Relaxed structures from a DFT study of the aqueous equilibrium [Ti(OH)4(H2O)2] + C6H5NO2 ⇌ [Ti(C6H4NO2)(OH)3(H2O)] + 2 H2O; ligand, in any protonation state: picolinate

They can include metastable forms and fragments. Learned potentials proposed many of the starting structures.

A dissolved species (6 C, 9 H, 1 N, 6 O and 1 Ti atoms, singlet), relaxed in B3LYP-D4 in a continuum of water:
23
pbc="F F F"
Ti 0.348 0.797 -1.665
N -0.395 -0.283 0.174
C -1.613 -0.175 0.715
C -1.986 -0.916 1.839
C -1.06 -1.789 2.411
C 0.212 -1.897 1.842
C 0.502 -1.125 0.722
C 1.836 -1.151 0.02
O 1.903 -0.354 -0.994
O 2.754 -1.877 0.406
H -2.3 0.523 0.235
H -2.989 -0.801 2.252
H -1.323 -2.38 3.292
H 0.97 -2.564 2.252
O -1.176 1.831 -1.467
O 1.401 1.77 -2.807
O 1.185 2.164 -0.038
O -0.268 -0.507 -2.792
H -1.246 2.63 -2.014
H 1.997 2.479 -2.519
H 1.932 1.816 0.475
H 0.531 2.455 0.617
H -1.214 -0.645 -2.957

A dissolved species (6 C, 7 H, 1 N, 5 O and 1 Ti atoms, singlet), relaxed in B3LYP-D4 in a continuum of water:
20
pbc="F F F"
Ti 0.62 1.017 1.672
N -0.285 0.013 -0.134
C -1.58 0.025 -0.469
C -2.043 -0.629 -1.613
C -1.129 -1.309 -2.42
C 0.223 -1.318 -2.063
C 0.598 -0.641 -0.907
C 2.01 -0.566 -0.394
O 2.119 0.121 0.71
O 2.95 -1.105 -0.967
H -2.257 0.57 0.192
H -3.105 -0.599 -1.859
H -1.464 -1.828 -3.32
H 0.973 -1.835 -2.66
O -0.102 2.587 1.111
O -0.537 0.005 2.651
O 1.815 1.619 2.908
H -0.997 2.708 0.754
H -0.461 -0.061 3.617
H 2.653 1.224 3.194

A dissolved species (6 C, 11 H, 1 N, 7 O and 1 Ti atoms, singlet), relaxed in B3LYP-D4 in a continuum of water:
26
pbc="F F F"
Ti -1.184 -0.436 2.005
N 0.235 0.321 -1.374
C 0.078 0.898 -2.568
C 1.129 1.524 -3.244
C 2.386 1.549 -2.639
C 2.547 0.947 -1.39
C 1.443 0.337 -0.786
C 1.59 -0.336 0.565
O 0.528 -0.872 1.066
O 2.696 -0.373 1.111
H -0.926 0.859 -3.001
H 0.957 1.98 -4.22
H 3.232 2.032 -3.132
H 3.512 0.943 -0.883
O -1.248 -2.67 1.836
O -2.95 -0.615 2.497
O -1.029 1.39 1.782
O -0.438 -0.524 3.69
O -1.875 -0.592 -0.067
H -2.083 -3.051 1.519
H -0.557 -3.026 1.255
H -3.572 -1.291 2.187
H -1.244 1.792 0.925
H 0.525 -0.468 3.801
H -2.653 -0.06 -0.294
H -1.096 -0.259 -0.641

A dissolved species with 12 outer waters (6 C, 33 H, 1 N, 18 O and 1 Ti atoms, singlet), relaxed in B3LYP-D4 in a continuum of water:
59
pbc="F F F"
Ti 0.567 0.051 -0.123
N 2.416 1.065 0.724
C 3.595 0.485 0.967
C 4.675 1.206 1.484
C 4.512 2.564 1.758
C 3.275 3.164 1.506
C 2.255 2.375 0.985
C 0.882 2.895 0.656
O 0.104 2.015 0.133
O 0.553 4.067 0.88
H 3.671 -0.58 0.744
H 5.624 0.7 1.667
H 5.338 3.152 2.164
H 3.097 4.221 1.705
O 0.063 0.076 2.036
O -1.205 -0.429 -0.517
O 1.174 0.272 -1.806
O 1.314 -1.593 0.305
H -0.125 -0.809 2.412
H -0.597 0.711 2.417
H -1.69 -1.008 0.126
H 1.52 -0.379 -2.489
H 1.367 -2.265 -0.42
O -0.47 -1.782 -4.873
H -0.893 -0.951 -5.135
H -0.893 -2.027 -4.014
O 1.197 -3.399 -1.758
H 1.278 -4.357 -1.638
H 0.245 -3.22 -1.977
O -1.287 -2.476 -2.353
H -1.231 -1.67 -1.781
H -2.051 -2.974 -1.976
O -2.27 3.685 1.282
H -1.355 3.929 1.024
H -2.549 3.011 0.622
O -3.31 -3.688 -0.92
H -3.16 -3.122 -0.125
H -4.218 -3.496 -1.199
O 1.991 -1.489 -3.607
H 1.912 -2.283 -3.035
H 1.185 -1.539 -4.174
O -1.749 1.759 3.123
H -1.924 2.544 2.537
H -1.559 2.114 4.004
O -3.837 0.198 2.102
H -3.177 0.678 2.647
H -3.767 0.654 1.234
O -2.604 -2.07 1.192
H -1.86 -2.354 1.763
H -3.069 -1.326 1.65
O -0.144 -2.669 2.341
H 0.495 -2.477 1.61
H 0.323 -3.221 2.985
O -3.12 1.521 -0.287
H -3.653 1.587 -1.093
H -2.401 0.87 -0.488
O 2.162 2.758 -2.569
H 1.598 3.426 -2.153
H 1.786 1.898 -2.27

A dissolved species with 12 outer waters (6 C, 33 H, 1 N, 18 O and 1 Ti atoms, singlet), relaxed in B3LYP-D4 in a continuum of water:
59
pbc="F F F"
Ti 0.02 0.426 -0.2
N 1.977 1.507 0.209
C 3.198 0.967 0.196
C 4.34 1.726 0.463
C 4.196 3.082 0.761
C 2.914 3.64 0.78
C 1.832 2.814 0.491
C 0.406 3.296 0.458
O -0.441 2.411 0.073
O 0.105 4.452 0.789
H 3.259 -0.098 -0.032
H 5.322 1.252 0.438
H 5.07 3.699 0.977
H 2.749 4.693 1.008
O -0.038 0.504 1.944
O -1.72 -0.112 -0.246
O 0.298 0.741 -2.039
O 0.974 -1.145 -0.064
H 0.035 -0.357 2.436
H -0.809 0.995 2.345
H -2.377 -0.203 0.49
H 0.814 0.044 -2.496
H 0.436 -1.974 0.057
O -1.711 1.169 -3.851
H -1.3 1.098 -4.726
H -0.962 1.086 -3.21
O 1.582 -1.69 -2.698
H 2.487 -1.896 -2.977
H 1.607 -1.616 -1.716
O -2.197 1.678 2.984
H -2.37 2.541 2.537
H -2.814 1.027 2.589
O -2.158 -2.878 2.121
H -1.675 -3.129 1.288
H -2.58 -3.689 2.443
O 0.048 -1.79 3.347
H 0.802 -2.347 3.101
H -0.744 -2.262 2.99
O -2.728 -1.124 -2.594
H -2.431 -0.792 -1.713
H -2.471 -0.39 -3.195
O -2.509 4.172 1.782
H -2.661 4.864 2.442
H -1.621 4.37 1.403
O -0.862 -3.147 -2.679
H -1.534 -2.421 -2.73
H -0.001 -2.701 -2.824
O -0.547 -3.391 0.029
H 0.003 -4.189 0.205
H -0.734 -3.389 -0.945
O -3.468 -0.519 1.786
H -3.11 -1.424 1.971
H -4.389 -0.646 1.512
O 1.006 -5.583 0.649
H 1.95 -5.36 0.638
H 0.923 -6.311 0.013
O 1.397 3.142 -2.874
H 1.023 2.286 -2.559
H 2.185 2.891 -3.377
